Relaxed structures: C2/c CaGa4O7(100) on Ibam SiSe2(110)

2 cells of CaGa4O7(100) on 3 of SiSe2(110), with [01-1] along [1-13]; the film is strained by +1.1% and −3.7% in the plane and +1.6% along its normal. The learned potential PET-MAD placed the film on the substrate, for up to three pairs of terminations. DFT then relaxed up to 6 Å on each side of the interface, with the rest of the substrate held and the rest of the film rigid, and the same atoms of each slab alone.

The interface (12 Ca, 48 Ga, 84 O, 48 Se and 24 Si atoms), relaxed in r2SCAN+rVV10:
216
Lattice="-8.7762 -5.68 0 8.7762 -5.68 0 0 0 51.84" pbc="T T F"
Se -0.017 -7.787 6.66
Se -2.943 -2.107 6.66
Se 2.908 -2.107 6.66
Se -2.945 -5.8 8
Se 2.906 -5.8 8
Se -0.019 -0.119 8
Si -4.407 -7.507 8.384
Si -1.481 -7.507 8.383
Si 1.444 -7.507 8.384
Si 4.37 -7.507 8.383
Si -1.481 -1.827 8.384
Si 1.444 -1.827 8.383
Se -2.946 -9.222 8.735
Se 2.905 -9.222 8.735
Se -0.021 -3.542 8.735
Se -5.869 -7.226 10.111
Se -0.018 -7.226 10.111
Se 5.833 -7.226 10.111
Se 0 -11.023 11.78
Se -2.925 -5.343 11.78
Se 2.925 -5.343 11.78
Se -2.925 -8.992 13.046
Se 2.925 -8.992 13.046
Se 0 -3.312 13.046
Si -7.313 -5.006 13.501
Si -4.388 -5.006 13.501
Si -1.463 -5.006 13.501
Si 1.463 -5.006 13.501
Si 4.388 -5.006 13.501
Si 7.313 -5.006 13.501
Se -5.851 -6.699 13.957
Se 0 -6.699 13.957
Se 5.851 -6.699 13.957
Se 0 -10.349 15.223
Se -2.925 -4.669 15.223
Se 2.925 -4.669 15.223
Se -2.925 -8.52 16.879
Se 2.925 -8.52 16.879
Se 0 -2.84 16.879
Se -5.851 -6.489 18.144
Se 0 -6.489 18.144
Se 5.851 -6.489 18.144
Si -4.388 -8.183 18.6
Si -1.463 -8.183 18.6
Si 1.463 -8.183 18.6
Si 4.388 -8.183 18.6
Si -1.463 -2.503 18.6
Si 1.463 -2.503 18.6
Se 0 -9.877 19.056
Se -2.925 -4.196 19.056
Se 2.925 -4.196 19.056
Se -2.925 -7.846 20.322
Se 2.925 -7.846 20.322
Se 0 -2.166 20.322
Se -0.106 -6.151 21.934
Se 6.162 -5.95 22.141
Se -5.881 -5.929 22.187
Se 2.907 -4.149 23.08
Si 1.526 -5.913 23.519
Se -2.812 -4.032 23.537
Si 4.446 -5.747 23.625
Si -1.396 -5.817 23.8
Se 0.091 -9.66 23.95
Se 3.07 -7.563 23.89
Si -4.342 -5.689 23.856
Si -7.271 -5.772 24.001
Si 7.358 -5.704 24.094
Se -2.942 -7.459 24.24
Se 0.032 -1.766 24.436
Se 0.226 -5.792 25.382
Se 5.641 -5.317 25.531
Se -5.726 -5.543 25.683
O 7.662 -5.116 27.281
O -1.29 -8.146 27.414
O -1.502 -5.379 27.533
O -1.203 -2.377 27.495
Ca 0.708 -9.508 27.551
Ca -3.296 -7.046 27.596
Ca 0.487 -3.998 27.834
Ca 5.477 -7.24 27.997
Ga -0.607 -0.909 28.334
Ga -1.866 -9.689 28.614
O 2.541 -8.798 28.582
O 2.433 -3.155 28.596
Ga -0.741 -6.928 28.7
O 0.928 -6.235 28.668
O -4.962 -6.053 28.713
O -7.696 -6.047 28.658
O 3.738 -6.023 28.692
O 5.211 -3.388 28.682
Ga -1.986 -4.377 29.016
O -3.526 -3.467 29.026
Ga -6.361 -7.125 29.266
Ga 2.379 -7.104 29.307
Ga -5.081 -4.34 29.338
Ga 3.745 -4.282 29.267
O 6.803 -5.885 29.548
O -0.533 -8.782 29.678
O -2.091 -6.153 29.814
O -0.534 -3.559 29.784
O 3.541 -4.518 31.121
O 2.522 -1.693 31.117
O 2.497 -7.356 31.151
O -5.27 -4.54 31.169
Ga 6.715 -6.017 31.424
Ga -0.588 -8.87 31.533
Ga -0.579 -3.216 31.573
Ga -2.088 -6.065 31.663
O -1.959 -9.979 32.078
Ga 2.485 -8.98 32.115
O 5.245 -6.865 32.105
Ga -5.206 -6.171 32.092
Ga 3.603 -6.148 32.084
Ga 2.509 -3.305 32.099
O -0.733 -1.45 32.066
O -0.742 -7.177 32.23
O -1.94 -4.322 32.207
O 0.856 -9.694 32.257
O -3.576 -6.864 32.293
O 0.876 -3.967 32.354
Ca -3.092 -8.639 33.644
O 3.384 -8.614 33.645
Ca -8.351 -5.791 33.646
O -6.055 -5.82 33.647
Ca 0.425 -5.791 33.646
O 2.722 -5.82 33.647
Ca -3.092 -2.959 33.644
O 3.384 -2.934 33.645
O -0.748 -10.158 35.129
O 0.844 -7.561 35.104
O -1.934 -7.329 35.131
O -3.534 -4.721 35.107
O 5.242 -4.721 35.107
O -0.748 -4.478 35.129
O 0.844 -1.881 35.104
O -1.934 -1.649 35.131
Ga 2.514 -8.204 35.198
Ga -5.198 -5.375 35.196
Ga 3.578 -5.375 35.196
Ga 2.514 -2.524 35.198
Ga -0.601 -8.443 35.747
Ga -2.08 -5.608 35.733
Ga 6.696 -5.608 35.733
Ga -0.601 -2.763 35.747
O -5.172 -7.005 36.127
O 3.604 -7.005 36.127
O -6.293 -4.171 36.113
O 2.483 -4.171 36.113
O -0.761 -8.556 37.614
O -1.891 -5.721 37.598
O 6.885 -5.721 37.598
O -0.761 -2.875 37.614
Ga -4.979 -7.123 37.992
Ga 3.798 -7.123 37.992
Ga -6.456 -4.288 37.98
Ga 2.32 -4.288 37.98
Ga -0.796 -10.203 38.526
Ga -1.86 -7.351 38.528
Ga -0.795 -4.523 38.526
Ga -1.86 -1.671 38.528
O 2.465 -8.254 38.598
O -3.523 -8.011 38.613
O -5.125 -5.404 38.598
O 3.651 -5.404 38.598
O -7.903 -5.173 38.617
O 0.873 -5.173 38.617
O 2.465 -2.574 38.598
O -3.523 -2.33 38.613
O -1.667 -9.799 40.08
O -1.004 -6.913 40.079
Ca 1.296 -6.938 40.078
Ca -3.963 -4.09 40.08
O -1.666 -4.119 40.08
Ca 4.813 -4.09 40.08
Ca 1.296 -1.258 40.078
O -1.004 -1.233 40.079
O -3.547 -5.892 41.446
O 5.229 -5.892 41.446
O 0.779 -8.727 41.473
O 3.584 -8.511 41.517
O 0.779 -3.047 41.473
O 3.584 -2.831 41.517
Ga -0.895 -9.418 41.709
Ga -1.858 -6.583 41.672
Ga 6.918 -6.583 41.672
Ga -0.895 -3.738 41.709
O -6.457 -5.744 41.974
O 2.319 -5.744 41.974
Ga -4.878 -6.825 42.141
Ga 3.898 -6.825 42.141
Ga 2.204 -9.538 42.156
Ga 2.204 -3.858 42.156
O -2.052 -8.225 42.516
O -0.766 -5.387 42.523
O 8.01 -5.387 42.523
O -2.052 -2.545 42.516
O -5.22 -7.013 43.985
O 3.556 -7.013 43.985
O -6.233 -4.08 44.003
O 2.543 -4.08 44.003
Ga -6.701 -5.902 44.063
Ga 2.075 -5.902 44.063
Ga -1.901 -8.247 44.549
Ga -0.837 -5.429 44.518
Ga 7.939 -5.429 44.518
Ga -1.901 -2.567 44.549
Ga 3.891 -8.705 44.59
Ga 3.891 -3.025 44.59
O -0.527 -9.361 44.712
O -0.527 -3.681 44.712
O -2.224 -6.514 44.789
O 6.552 -6.514 44.789
O 0.668 -6.424 44.892
O 0.668 -0.744 44.892
O -3.366 -3.539 45.166
O 5.41 -3.539 45.166

The strained slab of C2/c CaGa4O7(100) alone (12 Ca, 48 Ga and 84 O atoms), relaxed in r2SCAN+rVV10:
144
Lattice="-8.7762 -5.68 0 8.7762 -5.68 0 0 0 32" pbc="T T F"
O -0.912 -10.575 7.061
O -1.749 -7.735 7.061
O -0.917 -4.894 7.064
O -1.75 -2.055 7.064
Ca 1.166 -10.058 7.892
Ca -3.829 -7.219 7.889
Ca 4.948 -7.217 7.896
Ca 1.164 -4.378 7.892
Ga -1.643 -9.273 8.089
Ga -1.021 -6.433 8.09
Ga -1.644 -3.592 8.094
Ga -1.019 -0.751 8.09
O 2.849 -8.614 8.413
O -5.511 -5.772 8.414
O 3.263 -5.772 8.416
O 2.847 -2.934 8.413
O -3.33 -9.197 8.714
O 0.662 -6.353 8.725
O -3.325 -3.51 8.734
O 0.662 -0.67 8.728
Ga 2.17 -7.114 9.224
Ga -4.834 -4.273 9.23
Ga 3.94 -4.272 9.229
Ga 2.171 -1.432 9.224
O -0.289 -9.021 9.341
O -2.377 -6.182 9.341
O 6.402 -6.179 9.342
O -0.286 -3.341 9.343
O 2.54 -7.372 10.995
O -5.195 -4.531 11.006
O 3.583 -4.53 11.006
O 2.542 -1.693 10.995
Ga -0.59 -8.86 11.164
Ga -2.068 -6.021 11.162
Ga 6.709 -6.021 11.163
Ga -0.589 -3.18 11.165
O -1.946 -9.962 11.786
O -0.709 -7.12 11.784
O -1.945 -4.283 11.787
O -0.71 -1.441 11.786
Ga 2.468 -9.015 11.922
Ga -5.126 -6.183 11.922
Ga 3.65 -6.183 11.922
Ga 2.469 -3.335 11.922
O 0.83 -9.686 12.002
O -3.486 -6.846 12.005
O 5.29 -6.846 12.004
O 0.832 -4.007 12.003
Ca -3.091 -8.634 13.418
O 3.385 -8.61 13.418
Ca -8.351 -5.786 13.419
O -6.054 -5.815 13.42
Ca 0.425 -5.786 13.419
O 2.722 -5.815 13.42
Ca -3.091 -2.954 13.418
O 3.385 -2.93 13.418
O -0.747 -10.154 14.902
O 0.844 -7.556 14.877
O -1.934 -7.325 14.904
O -3.534 -4.716 14.88
O 5.242 -4.716 14.88
O -0.747 -4.474 14.902
O 0.844 -1.876 14.877
O -1.934 -1.645 14.904
Ga 2.515 -8.2 14.972
Ga -5.197 -5.371 14.969
Ga 3.579 -5.371 14.969
Ga 2.515 -2.52 14.972
Ga -0.601 -8.439 15.52
Ga -2.08 -5.604 15.506
Ga 6.696 -5.604 15.506
Ga -0.601 -2.759 15.52
O -5.171 -7 15.901
O 3.605 -7 15.901
O -6.292 -4.167 15.886
O 2.484 -4.167 15.886
O -0.76 -8.551 17.387
O -1.89 -5.716 17.372
O 6.886 -5.716 17.372
O -0.76 -2.871 17.387
Ga -4.978 -7.119 17.765
Ga 3.798 -7.119 17.765
Ga -6.455 -4.283 17.753
Ga 2.321 -4.283 17.753
Ga -0.795 -10.199 18.299
Ga -1.859 -7.347 18.301
Ga -0.795 -4.519 18.299
Ga -1.859 -1.667 18.301
O 2.466 -8.249 18.371
O -3.522 -8.006 18.386
O -5.124 -5.399 18.371
O 3.652 -5.399 18.371
O -7.902 -5.168 18.39
O 0.874 -5.169 18.39
O 2.466 -2.569 18.371
O -3.522 -2.326 18.386
O -1.666 -9.794 19.854
O -1.003 -6.909 19.852
Ca 1.297 -6.934 19.851
Ca -3.963 -4.085 19.853
O -1.666 -4.114 19.854
Ca 4.813 -4.085 19.853
Ca 1.297 -1.254 19.851
O -1.003 -1.229 19.852
O 0.78 -8.722 21.246
O -3.546 -5.887 21.219
O 5.23 -5.887 21.219
O 0.78 -3.042 21.246
O 3.585 -8.506 21.29
O 3.585 -2.826 21.29
Ga -1.857 -6.579 21.445
Ga 6.919 -6.579 21.445
Ga -0.895 -9.414 21.482
Ga -0.895 -3.734 21.482
O -6.457 -5.74 21.747
O 2.319 -5.74 21.747
Ga 2.205 -9.533 21.929
Ga -4.877 -6.821 21.915
Ga 3.899 -6.821 21.915
Ga 2.204 -3.853 21.929
O -2.052 -8.221 22.29
O -0.765 -5.383 22.296
O 8.011 -5.383 22.296
O -2.052 -2.541 22.29
O -5.219 -7.009 23.759
O 3.557 -7.009 23.759
Ga -6.7 -5.897 23.836
Ga 2.076 -5.897 23.836
O -6.233 -4.075 23.777
O 2.543 -4.075 23.777
Ga -1.901 -8.242 24.322
Ga -0.837 -5.424 24.291
Ga 7.939 -5.424 24.291
Ga -1.901 -2.562 24.322
Ga 3.892 -8.701 24.364
Ga 3.892 -3.021 24.364
O -0.526 -9.357 24.485
O -0.526 -3.676 24.485
O -2.224 -6.509 24.562
O 6.553 -6.509 24.562
O 0.668 -6.42 24.666
O 0.668 -0.74 24.666
O -3.366 -3.535 24.939
O 5.41 -3.535 24.939
